Relaxed structures from a DFT study of these cases:
- the reaction C4H12NSi* + H2 → C4H13NSi + H* at a full inhibitor layer of bis(dimethylamino)dimethylsilane (bound by SiMe2(NMe2)2 + H* → SiC4H12N* + C2H7N; 2.0 per nm²) on amorphous TiO2 with 4.1 OH per nm²
- the reaction C4H12NOSi* + H2 → C4H13NOSi + H* at a full inhibitor layer of bis(dimethylamino)dimethylsilane (bound by SiMe2(NMe2)2 + H* → SiC4H12N* + C2H7N; 2.0 per nm²) on amorphous TiO2 with 4.1 OH per nm²
- H2 adsorbed on a full inhibitor layer of bis(dimethylamino)dimethylsilane (bound by SiMe2(NMe2)2 + H* → SiC4H12N* + C2H7N; 2.0 per nm²) on amorphous TiO2 with 4.1 OH per nm²

They can include metastable forms and reference structures, such as a clean host or a free molecule. Learned potentials proposed many of the starting structures, and made any amorphous part.

A slab (C12H41N3O75Si3Ti36), relaxed in r2SCAN+rVV10 with the first 47 atoms held:
170
Lattice="13 0 0 -6.5 11.2583 0 0 0 30" pbc="T T F"
O 7.145 3.862 6
O -3.152 5.491 6.403
O 4.19 3.112 6.476
O 3.922 0.177 6.751
Ti 8.773 4.061 6.781
O -2.293 8.465 6.923
O 9.6 2.466 7.042
Ti 5.65 3.967 7.07
Ti -2.344 6.75 7.475
Ti 3.905 1.723 7.724
O 5.365 5.664 7.66
Ti -2.189 10.043 7.885
O -0.652 6.258 7.987
Ti 9.406 1.253 8.396
O 8.118 4.448 8.43
O 4.618 8.38 8.356
O 4.009 11.092 8.418
O 5.609 2.754 8.466
O 7.615 0.843 8.588
O 2.293 1.978 8.579
O -0.467 9.516 8.633
O -3.709 9.711 8.83
Ti 5.281 6.845 9.042
O 4.681 0.531 9.054
O -3.212 6.684 9.059
O 7.301 7.459 9.077
O 1.489 4.777 9.332
O 6.505 10.214 9.357
Ti 4.756 9.804 9.48
Ti 6.247 1.338 9.596
Ti 8.244 5.801 9.605
Ti 0.101 5.889 9.558
Ti -5.105 9.102 9.731
O 9.809 2.031 9.945
O 3.756 6.204 9.909
Ti 1.299 1.832 10.098
Ti 0.307 9.35 10.187
O 2.165 9.78 10.227
O -0.526 1.768 10.281
O 6.402 5.481 10.282
O 0.693 7.411 10.531
Ti 2.87 4.807 10.566
O -1.097 5.112 10.661
O 4.293 3.589 10.766
O 5.373 8.192 10.752
O -0.17 11.157 10.923
O 1.778 0.325 10.963
O 6.78 2.579 11.062
Ti 10.989 1.42 11.197
O 8.899 5.03 11.153
O 1.804 3.086 11.334
O -1.364 8.974 11.314
O 4.393 10.724 11.266
Ti 5.805 4.263 11.445
O -4.412 8.733 11.417
Ti -2.456 4.942 11.83
Ti 2.673 10.131 11.952
O 8.768 0.711 12.147
O 10.697 3.05 12.149
O 1.956 5.511 12.108
Ti 1.504 7.303 12.31
Ti -2.868 8.57 12.301
O 4.688 5.598 12.38
Ti 5.079 7.514 12.369
O 3.127 8.12 12.367
O 0.947 9.336 12.428
O -2.457 6.763 12.504
Ti 2.164 0.097 12.725
Ti 7.439 1.826 12.659
Ti -0.739 10.375 12.674
O -2.701 10.566 12.75
O 6.812 7 12.974
O 11.929 1.196 13.101
Ti 1.856 3.428 13.2
O 6.331 3.886 13.308
O 6.238 0.75 13.458
O 5.453 8.968 13.513
O 2.138 1.668 13.567
O -5.591 10.346 13.563
O -2.218 4.753 13.785
Ti -1.465 3 13.882
H 0.213 5.94 13.946
O 0.479 6.872 13.872
O 0.251 3.691 13.963
O -3.781 8.21 14.024
Ti 7.311 8.37 14.007
O 3.523 10.534 14.004
Ti 5.462 10.826 13.965
O 8.376 2.584 14.107
O -1.045 9.225 14.099
O 3.222 4.031 14.243
Ti 4.763 4.949 14.207
Ti -2.981 6.44 14.387
O 4.361 6.661 14.717
H 7.081 0.338 14.971
Ti 7.467 4.139 15.024
O 8.488 5.602 14.993
O 1.485 8.829 15.315
O 10.772 2.427 15.392
Ti -0.3 8.196 15.413
H -2.828 10.619 15.395
O -1.765 6.935 15.52
O 7.854 0.313 15.565
Ti 2.728 10.047 15.59
H 2.933 0.942 15.718
O 5.865 4.626 15.672
O 6.775 8.029 15.692
O 5.925 11.14 15.659
Ti 9.041 1.857 15.771
H 1.144 2.357 16.166
H 2.107 5.765 16.195
Ti 5.065 7.576 16.154
C -3.299 11.243 16.163
H -0.113 4.804 16.437
O 4.035 9.035 16.392
O 8.146 3.173 16.523
H -3.561 8.672 16.695
N -4.464 10.575 16.724
O 9.8 0.346 16.827
Si 0.523 0.075 16.93
H 3.957 0.163 16.938
H 10.763 0.318 16.905
H 2.496 7.283 17.017
O -0.647 9.031 17.013
C 0.731 1.916 17.076
C 1.916 6.368 17.088
N 0.486 6.68 17.183
H -0.238 2.388 17.253
C -0.261 5.423 17.326
H -1.326 5.606 17.436
C -4.095 9.336 17.385
O 5.079 6.714 17.715
H -4.973 8.805 17.744
H 1.399 2.168 17.904
H 6.371 0.434 17.985
H 2.261 5.802 17.963
H 5.995 3.714 18.139
H 7.918 4.916 18.116
H 8.694 6.501 18.067
H 0.102 4.857 18.193
Si -0.026 8.064 18.19
H -3.42 9.533 18.23
H 5.914 9.567 18.318
H 4.283 3.94 18.446
H 2.253 9.096 18.378
C 6.187 10.617 18.438
H 6.343 0.994 18.476
C 8.255 5.745 18.736
H 5.273 11.156 18.701
C 5.281 4.13 18.851
H -2.247 7.244 18.904
C 1.419 8.857 19.042
Si 5.535 5.951 19.117
H -6.134 10.693 19.292
H 9.055 5.368 19.387
C -1.339 7.579 19.406
N 7.165 6.283 19.527
H 1.092 9.787 19.512
H 5.378 3.587 19.794
H 1.811 8.206 19.829
H 8.073 8.158 19.929
H -1.601 8.442 20.024
H -1.001 6.782 20.073
H 3.397 6.274 20.266
C 7.597 7.313 20.446
C 4.419 6.612 20.456
H 4.402 7.704 20.472
H 6.756 7.702 21.02
H 8.334 6.913 21.156
H 4.707 6.256 21.447

A slab (C12H41N3O75Si3Ti36), relaxed in r2SCAN+rVV10 with the first 47 atoms held:
170
Lattice="13 0 0 -6.5 11.2583 0 0 0 30" pbc="T T F"
O 7.145 3.862 6
O -3.152 5.491 6.403
O 4.19 3.112 6.476
O 3.922 0.177 6.751
Ti 8.773 4.061 6.781
O -2.293 8.465 6.923
O 9.6 2.466 7.042
Ti 5.65 3.967 7.07
Ti -2.344 6.75 7.475
Ti 3.905 1.723 7.724
O 5.365 5.664 7.66
Ti -2.189 10.043 7.885
O -0.652 6.258 7.987
Ti 9.406 1.253 8.396
O 8.118 4.448 8.43
O 4.618 8.38 8.356
O 4.009 11.092 8.418
O 5.609 2.754 8.466
O 7.615 0.843 8.588
O 2.293 1.978 8.579
O -0.467 9.516 8.633
O -3.709 9.711 8.83
Ti 5.281 6.845 9.042
O 4.681 0.531 9.054
O -3.212 6.684 9.059
O 7.301 7.459 9.077
O 1.489 4.777 9.332
O 6.505 10.214 9.357
Ti 4.756 9.804 9.48
Ti 6.247 1.338 9.596
Ti 8.244 5.801 9.605
Ti 0.101 5.889 9.558
Ti -5.105 9.102 9.731
O 9.809 2.031 9.945
O 3.756 6.204 9.909
Ti 1.299 1.832 10.098
Ti 0.307 9.35 10.187
O 2.165 9.78 10.227
O -0.526 1.768 10.281
O 6.402 5.481 10.282
O 0.693 7.411 10.531
Ti 2.87 4.807 10.566
O -1.097 5.112 10.661
O 4.293 3.589 10.766
O 5.373 8.192 10.752
O -0.17 11.157 10.923
O 1.778 0.325 10.963
O 6.782 2.578 11.062
Ti 10.989 1.421 11.197
O 8.898 5.032 11.153
O 1.805 3.086 11.334
O -1.364 8.975 11.316
O 4.392 10.724 11.266
Ti 5.806 4.261 11.444
O -4.411 8.734 11.417
Ti -2.456 4.943 11.83
Ti 2.673 10.133 11.952
O 10.695 3.05 12.149
O 1.955 5.511 12.108
O 8.768 0.714 12.151
Ti 1.507 7.304 12.309
Ti -2.868 8.571 12.302
O 4.689 5.6 12.373
Ti 5.079 7.517 12.37
O 3.128 8.123 12.364
O 0.949 9.336 12.43
O -2.455 6.765 12.504
Ti 2.164 0.096 12.726
Ti 7.44 1.831 12.662
Ti -0.738 10.375 12.676
O -2.701 10.565 12.753
O 6.811 7.001 12.977
O 11.927 1.198 13.101
Ti 1.856 3.427 13.199
O 6.329 3.886 13.306
O 6.239 0.752 13.457
O 5.456 8.971 13.513
O 2.144 1.668 13.568
O -5.588 10.348 13.571
O -2.224 4.752 13.785
Ti -1.469 3.001 13.883
O 0.488 6.877 13.877
O 0.248 3.689 13.956
H 0.227 5.944 13.954
O -3.782 8.211 14.026
Ti 7.309 8.37 14.014
O 3.523 10.532 14.009
Ti 5.461 10.829 13.967
O 8.374 2.592 14.113
O -1.041 9.224 14.1
O 3.22 4.036 14.242
Ti 4.759 4.955 14.197
Ti -2.978 6.442 14.387
O 4.35 6.672 14.697
H 7.086 0.346 14.96
Ti 7.467 4.148 15.026
O 8.489 5.61 14.999
O 1.478 8.844 15.337
O 10.769 2.431 15.397
Ti -0.297 8.196 15.418
H -2.875 10.444 15.422
O -1.758 6.925 15.518
O 7.855 0.323 15.561
Ti 2.73 10.057 15.599
H 2.958 0.811 15.683
O 5.863 4.647 15.663
O 6.763 8.018 15.694
O 5.921 11.151 15.659
Ti 9.036 1.869 15.78
H 1.276 2.324 16.095
Ti 5.049 7.574 16.145
C -3.312 11.12 16.166
H 2.227 5.881 16.3
H 0.069 4.785 16.358
O 4.033 9.042 16.404
O 8.141 3.188 16.528
O 9.783 0.352 16.844
H -3.705 8.578 16.814
N -4.501 10.531 16.764
H 3.959 0.041 16.927
Si 0.519 0.104 16.926
H 10.743 0.321 16.952
C 0.805 1.936 17
O -0.695 9.006 17.019
H -0.15 2.453 17.118
C -0.18 5.368 17.249
C 1.939 6.455 17.186
N 0.488 6.676 17.184
H 2.469 7.402 17.172
H -1.259 5.476 17.295
C -4.186 9.306 17.478
O 5.056 6.672 17.686
H 1.447 2.192 17.848
H 7.876 5.842 17.767
H 5.658 3.512 17.864
H -5.084 8.842 17.88
H 6.551 0.43 17.95
H 0.167 4.803 18.124
H 2.256 5.895 18.075
Si -0.155 7.996 18.199
H -3.487 9.51 18.301
H 5.712 9.754 18.332
H 6.516 1.001 18.426
H 4.046 3.914 18.445
C 6.136 10.753 18.452
H 2.004 9.189 18.572
H 11.815 0.158 18.738
C 5.11 3.972 18.687
H -2.391 7.047 18.669
C 7.538 5.884 18.805
Si 5.685 5.725 18.899
H 7.895 6.824 19.232
C 1.192 8.799 19.191
H 8.019 5.068 19.349
C -1.548 7.398 19.268
H -6.166 10.73 19.294
H 5.292 3.384 19.59
H 0.778 9.639 19.755
H -1.23 6.582 19.922
H 1.631 8.1 19.907
H -1.905 8.212 19.902
H 6.307 8.048 20.308
N 5.12 6.317 20.417
H 4.577 8.372 20.485
H 3.733 4.782 20.775
H 3.022 6.406 20.762
C 5.391 7.693 20.784
C 3.913 5.822 21.045
H 5.521 7.786 21.869
H 4.001 5.876 22.137

A slab (C12H39N3O75Si3Ti36), relaxed in r2SCAN+rVV10 with the first 47 atoms held:
168
Lattice="13 0 0 -6.5 11.2583 0 0 0 30" pbc="T T F"
O 7.145 3.862 6
O -3.152 5.491 6.403
O 4.19 3.112 6.476
O 3.922 0.177 6.751
Ti 8.773 4.061 6.781
O -2.293 8.465 6.923
O 9.6 2.466 7.042
Ti 5.65 3.967 7.07
Ti -2.344 6.75 7.475
Ti 3.905 1.723 7.724
O 5.365 5.664 7.66
Ti -2.189 10.043 7.885
O -0.652 6.258 7.987
Ti 9.406 1.253 8.396
O 8.118 4.448 8.43
O 4.618 8.38 8.356
O 4.009 11.092 8.418
O 5.609 2.754 8.466
O 7.615 0.843 8.588
O 2.293 1.978 8.579
O -0.467 9.516 8.633
O -3.709 9.711 8.83
Ti 5.281 6.845 9.042
O 4.681 0.531 9.054
O -3.212 6.684 9.059
O 7.301 7.459 9.077
O 1.489 4.777 9.332
O 6.505 10.214 9.357
Ti 4.756 9.804 9.48
Ti 6.247 1.338 9.596
Ti 8.244 5.801 9.605
Ti 0.101 5.889 9.558
Ti -5.105 9.102 9.731
O 9.809 2.031 9.945
O 3.756 6.204 9.909
Ti 1.299 1.832 10.098
Ti 0.307 9.35 10.187
O 2.165 9.78 10.227
O -0.526 1.768 10.281
O 6.402 5.481 10.282
O 0.693 7.411 10.531
Ti 2.87 4.807 10.566
O -1.097 5.112 10.661
O 4.293 3.589 10.766
O 5.373 8.192 10.752
O -0.17 11.157 10.923
O 1.778 0.325 10.963
O 6.78 2.578 11.063
Ti 10.989 1.42 11.196
O 8.898 5.03 11.153
O 1.804 3.086 11.334
O -1.365 8.975 11.314
O 4.393 10.724 11.266
Ti 5.805 4.263 11.445
O -4.41 8.733 11.417
Ti -2.456 4.941 11.829
Ti 2.672 10.131 11.951
O 8.767 0.711 12.147
O 10.698 3.049 12.148
O 1.957 5.511 12.108
Ti 1.505 7.303 12.31
Ti -2.867 8.57 12.303
O 4.69 5.598 12.38
Ti 5.079 7.515 12.37
O 3.127 8.12 12.367
O 0.947 9.336 12.427
O -2.459 6.763 12.503
Ti 2.163 0.097 12.726
Ti 7.438 1.825 12.66
Ti -0.741 10.376 12.674
O -2.702 10.568 12.751
O 6.812 7.002 12.976
O 11.929 1.196 13.101
Ti 1.857 3.426 13.2
O 6.333 3.886 13.308
O 6.24 0.748 13.46
O 5.452 8.969 13.514
O 2.139 1.667 13.569
O -5.591 10.348 13.566
O -2.22 4.753 13.783
Ti -1.465 3.001 13.882
H 0.212 5.94 13.945
O 0.48 6.871 13.872
O 0.251 3.691 13.962
O -3.783 8.209 14.025
Ti 7.31 8.372 14.01
O 3.521 10.536 14.008
Ti 5.46 10.826 13.967
O 8.377 2.582 14.108
O -1.048 9.22 14.094
O 3.223 4.031 14.242
Ti 4.763 4.95 14.206
Ti -2.982 6.439 14.385
O 4.361 6.662 14.716
H 7.076 0.338 14.987
Ti 7.466 4.138 15.023
O 8.487 5.6 14.992
O 1.479 8.832 15.319
O 10.775 2.43 15.393
Ti -0.304 8.195 15.412
H -2.837 10.558 15.403
O -1.764 6.927 15.517
O 7.852 0.314 15.577
Ti 2.725 10.048 15.594
H 2.949 0.898 15.697
O 5.864 4.626 15.672
O 6.772 8.027 15.694
O 5.925 11.143 15.661
Ti 9.042 1.857 15.771
H 1.197 2.346 16.134
H 2.124 5.795 16.199
Ti 5.062 7.576 16.156
C -3.297 11.204 16.16
H -0.088 4.805 16.433
O 4.033 9.035 16.394
O 8.146 3.171 16.523
H -3.6 8.645 16.73
N -4.471 10.564 16.734
O 9.803 0.347 16.829
Si 0.526 0.088 16.927
H 3.965 0.127 16.93
H 10.767 0.315 16.902
C 0.757 1.927 17.04
H 2.495 7.304 17.045
O -0.668 9.023 17.009
C 1.921 6.385 17.099
H -0.212 2.411 17.183
N 0.489 6.684 17.189
C -0.248 5.42 17.323
H -1.315 5.592 17.428
C -4.124 9.326 17.41
O 5.079 6.714 17.717
H -5.012 8.814 17.774
H 1.406 2.19 17.88
H 2.264 5.809 17.969
H 5.95 3.69 18.139
H 7.885 4.883 18.117
H 8.657 6.47 18.07
H 0.116 4.854 18.191
Si -0.042 8.063 18.19
H -3.448 9.523 18.255
H 5.836 9.638 18.324
H 4.235 3.952 18.411
H 2.228 9.111 18.383
C 6.176 10.669 18.444
H 11.8 0.006 18.717
C 8.226 5.709 18.738
C 5.228 4.119 18.837
H -2.255 7.214 18.896
C 1.389 8.879 19.044
Si 5.51 5.934 19.117
H -6.133 10.702 19.291
H 9.033 5.33 19.381
C -1.353 7.561 19.402
N 7.142 6.238 19.544
H 1.053 9.818 19.492
H 5.294 3.57 19.78
H 1.778 8.247 19.847
H 8.046 8.116 19.949
H -1.63 8.417 20.022
H -1.005 6.767 20.067
H 3.367 6.284 20.253
C 4.394 6.603 20.452
C 7.581 7.264 20.465
H 4.396 7.695 20.477
H 6.746 7.643 21.054
H 8.329 6.86 21.16
H 4.669 6.234 21.443

A slab (C8H28N2O74Si2Ti36), relaxed in r2SCAN+rVV10 with the first 47 atoms held:
150
Lattice="13 0 0 -6.5 11.2583 0 0 0 30" pbc="T T F"
O 7.145 3.862 6
O -3.152 5.491 6.403
O 4.19 3.112 6.476
O 3.922 0.177 6.751
Ti 8.773 4.061 6.781
O -2.293 8.465 6.923
O 9.6 2.466 7.042
Ti 5.65 3.967 7.07
Ti -2.344 6.75 7.475
Ti 3.905 1.723 7.724
O 5.365 5.664 7.66
Ti -2.189 10.043 7.885
O -0.652 6.258 7.987
Ti 9.406 1.253 8.396
O 8.118 4.448 8.43
O 4.618 8.38 8.356
O 4.009 11.092 8.418
O 5.609 2.754 8.466
O 7.615 0.843 8.588
O 2.293 1.978 8.579
O -0.467 9.516 8.633
O -3.709 9.711 8.83
Ti 5.281 6.845 9.042
O 4.681 0.531 9.054
O -3.212 6.684 9.059
O 7.301 7.459 9.077
O 1.489 4.777 9.332
O 6.505 10.214 9.357
Ti 4.756 9.804 9.48
Ti 6.247 1.338 9.596
Ti 8.244 5.801 9.605
Ti 0.101 5.889 9.558
Ti -5.105 9.102 9.731
O 9.809 2.031 9.945
O 3.756 6.204 9.909
Ti 1.299 1.832 10.098
Ti 0.307 9.35 10.187
O 2.165 9.78 10.227
O -0.526 1.768 10.281
O 6.402 5.481 10.282
O 0.693 7.411 10.531
Ti 2.87 4.807 10.566
O -1.097 5.112 10.661
O 4.293 3.589 10.766
O 5.373 8.192 10.752
O -0.17 11.157 10.923
O 1.778 0.325 10.963
O 6.781 2.574 11.059
Ti 10.99 1.426 11.202
O 8.905 5.045 11.159
O 1.808 3.083 11.333
O -1.376 8.984 11.288
O 4.381 10.726 11.272
Ti 5.805 4.262 11.445
O -4.375 8.749 11.418
Ti -2.452 4.954 11.842
Ti 2.662 10.151 11.963
O 10.708 3.058 12.146
O 1.966 5.512 12.1
O 8.752 0.73 12.155
Ti 1.521 7.297 12.292
Ti -2.839 8.578 12.335
O 4.699 5.596 12.382
Ti 5.08 7.515 12.372
O 3.124 8.133 12.361
O 0.928 9.357 12.444
O -2.429 6.768 12.54
Ti -0.754 10.44 12.61
Ti 2.133 0.077 12.726
Ti 7.442 1.871 12.68
O -2.699 10.617 12.722
O 6.809 7.005 12.98
O 11.9 1.184 13.112
Ti 1.847 3.403 13.199
O 6.354 3.873 13.297
O 6.233 0.77 13.451
O 5.425 8.95 13.542
O 2.078 1.642 13.575
O -5.614 10.32 13.571
O -2.252 4.741 13.798
Ti -1.469 2.996 13.889
O 0.238 3.706 13.941
O 0.537 6.844 13.868
H 0.301 5.906 13.962
Ti 7.301 8.355 14.046
O -1.181 9.178 13.989
O 3.474 10.515 14.024
Ti 5.423 10.807 13.982
O 8.395 2.608 14.123
O -3.787 8.187 14.057
O 3.241 3.981 14.21
Ti 4.755 4.941 14.206
Ti -2.947 6.436 14.431
O 4.305 6.636 14.713
H 7.062 0.39 14.988
Ti 7.484 4.159 15.036
O 8.504 5.627 15.014
Ti -0.374 8.224 15.24
O 10.779 2.418 15.403
O 1.355 8.88 15.42
H -2.914 10.577 15.367
O 7.834 0.361 15.58
O -1.657 6.86 15.555
Ti 2.675 10.055 15.63
H 2.905 0.917 15.734
O 5.871 4.635 15.66
O 6.726 7.998 15.71
O 5.897 11.123 15.666
Ti 9.045 1.877 15.796
H 1.15 2.337 16.135
Ti 4.999 7.563 16.151
C -3.343 11.205 16.158
O 3.976 9.03 16.381
O 8.159 3.208 16.533
H -3.66 8.635 16.717
O 9.774 0.342 16.843
H -0.78 8.921 16.754
N -4.505 10.565 16.751
Si 0.49 0.085 16.945
H 3.945 0.092 16.909
H 10.733 0.292 16.948
C 0.718 1.925 17.049
H -0.242 2.423 17.203
C -4.148 9.322 17.416
O 4.972 6.687 17.692
H 7.833 5.488 17.808
H -5.024 8.82 17.82
H 1.38 2.185 17.878
H -3.433 9.513 18.229
H 6.041 3.871 18.321
H 5.842 9.606 18.327
H 8.952 6.736 18.352
C 6.143 10.648 18.453
C 8.213 6.001 18.691
H 5.249 11.212 18.732
H 4.355 3.987 18.811
C 5.371 4.284 19.078
Si 5.513 6.136 19.163
H 8.739 5.26 19.31
H -6.169 10.696 19.302
N 7.132 6.647 19.415
H 5.621 3.827 20.039
H -4.704 8.21 20.205
H 3.375 6.579 20.263
H 4.433 7.974 20.429
C 4.406 6.883 20.456
C 7.596 7.433 20.537
H 6.764 7.925 21.039
H 8.125 6.816 21.28
H 4.667 6.559 21.465

A slab (C12H41N3O75Si3Ti36), relaxed in r2SCAN+rVV10 with the first 47 atoms held:
170
Lattice="13 0 0 -6.5 11.2583 0 0 0 30" pbc="T T F"
O 7.145 3.862 6
O -3.152 5.491 6.403
O 4.19 3.112 6.476
O 3.922 0.177 6.751
Ti 8.773 4.061 6.781
O -2.293 8.465 6.923
O 9.6 2.466 7.042
Ti 5.65 3.967 7.07
Ti -2.344 6.75 7.475
Ti 3.905 1.723 7.724
O 5.365 5.664 7.66
Ti -2.189 10.043 7.885
O -0.652 6.258 7.987
Ti 9.406 1.253 8.396
O 8.118 4.448 8.43
O 4.618 8.38 8.356
O 4.009 11.092 8.418
O 5.609 2.754 8.466
O 7.615 0.843 8.588
O 2.293 1.978 8.579
O -0.467 9.516 8.633
O -3.709 9.711 8.83
Ti 5.281 6.845 9.042
O 4.681 0.531 9.054
O -3.212 6.684 9.059
O 7.301 7.459 9.077
O 1.489 4.777 9.332
O 6.505 10.214 9.357
Ti 4.756 9.804 9.48
Ti 6.247 1.338 9.596
Ti 8.244 5.801 9.605
Ti 0.101 5.889 9.558
Ti -5.105 9.102 9.731
O 9.809 2.031 9.945
O 3.756 6.204 9.909
Ti 1.299 1.832 10.098
Ti 0.307 9.35 10.187
O 2.165 9.78 10.227
O -0.526 1.768 10.281
O 6.402 5.481 10.282
O 0.693 7.411 10.531
Ti 2.87 4.807 10.566
O -1.097 5.112 10.661
O 4.293 3.589 10.766
O 5.373 8.192 10.752
O -0.17 11.157 10.923
O 1.778 0.325 10.963
O 6.78 2.579 11.062
Ti 10.989 1.42 11.197
O 8.898 5.03 11.153
O 1.804 3.087 11.334
O -1.365 8.974 11.314
O 4.393 10.723 11.267
Ti 5.805 4.263 11.446
O -4.412 8.734 11.417
Ti -2.456 4.942 11.83
Ti 2.674 10.131 11.952
O 8.768 0.711 12.147
O 10.698 3.05 12.149
O 1.955 5.511 12.108
Ti 1.504 7.303 12.31
Ti -2.867 8.57 12.302
O 4.688 5.598 12.381
Ti 5.078 7.514 12.369
O 3.126 8.12 12.368
O 0.947 9.336 12.428
O -2.458 6.763 12.504
Ti 2.163 0.095 12.725
Ti 7.438 1.826 12.659
Ti -0.739 10.375 12.674
O -2.702 10.566 12.751
O 6.812 6.999 12.974
O 11.928 1.196 13.101
Ti 1.856 3.427 13.2
O 6.332 3.885 13.308
O 6.238 0.749 13.459
O 5.452 8.966 13.514
O 2.137 1.667 13.566
O -5.593 10.346 13.563
O -2.218 4.753 13.785
Ti -1.465 3.001 13.882
H 0.213 5.939 13.946
O 0.478 6.871 13.872
O 0.252 3.691 13.964
O -3.781 8.21 14.024
Ti 7.311 8.37 14.008
O 3.522 10.533 14.004
Ti 5.462 10.825 13.965
O 8.377 2.583 14.106
O -1.046 9.224 14.098
O 3.222 4.03 14.243
Ti 4.763 4.948 14.207
Ti -2.982 6.44 14.387
O 4.361 6.659 14.72
H 7.079 0.335 14.976
Ti 7.467 4.137 15.025
O 8.488 5.601 14.994
O 1.485 8.827 15.314
O 10.774 2.429 15.393
Ti -0.301 8.196 15.412
H -2.827 10.635 15.393
O -1.766 6.935 15.52
O 7.854 0.311 15.569
Ti 2.728 10.045 15.59
H 2.926 0.954 15.72
O 5.865 4.624 15.673
O 6.775 8.028 15.693
O 5.924 11.14 15.659
Ti 9.042 1.856 15.77
H 1.133 2.362 16.175
H 2.095 5.755 16.198
Ti 5.066 7.576 16.156
C -3.302 11.256 16.162
O 4.035 9.034 16.392
O 8.145 3.169 16.523
H -0.131 4.806 16.451
H -3.549 8.683 16.69
N -4.464 10.581 16.721
O 9.801 0.346 16.827
Si 0.52 0.075 16.931
H 3.953 0.177 16.938
H 10.765 0.318 16.9
H 2.495 7.271 17.017
O -0.645 9.035 17.011
C 0.723 1.916 17.083
C 1.91 6.36 17.091
N 0.482 6.681 17.19
H -0.247 2.386 17.264
C -0.273 5.429 17.338
H -1.337 5.62 17.45
C -4.089 9.342 17.379
O 5.083 6.714 17.718
H -4.964 8.805 17.736
H 1.392 2.166 17.911
H 6.265 0.383 18.032
H 2.254 5.792 17.965
H 5.999 3.718 18.138
H 7.924 4.92 18.109
H 8.704 6.503 18.06
H 0.087 4.863 18.207
Si -0.02 8.072 18.191
H -3.417 9.542 18.227
H 5.927 9.557 18.317
H 2.267 9.09 18.366
C 6.189 10.61 18.437
H 6.224 0.969 18.489
H 4.288 3.945 18.456
C 8.264 5.747 18.729
H 5.27 11.14 18.698
C 5.289 4.133 18.855
H -2.244 7.272 18.921
C 1.432 8.863 19.033
Si 5.545 5.955 19.118
H -6.134 10.691 19.292
H 9.065 5.367 19.378
C -1.33 7.604 19.416
N 7.177 6.287 19.523
H 1.113 9.799 19.496
H 5.392 3.589 19.797
H 1.82 8.215 19.824
H 8.091 8.159 19.924
H -1.583 8.475 20.026
H -0.996 6.811 20.089
H 3.411 6.282 20.274
C 7.613 7.316 20.442
C 4.434 6.617 20.461
H 4.421 7.709 20.479
H 6.774 7.707 21.016
H 8.349 6.912 21.15
H 4.724 6.259 21.451
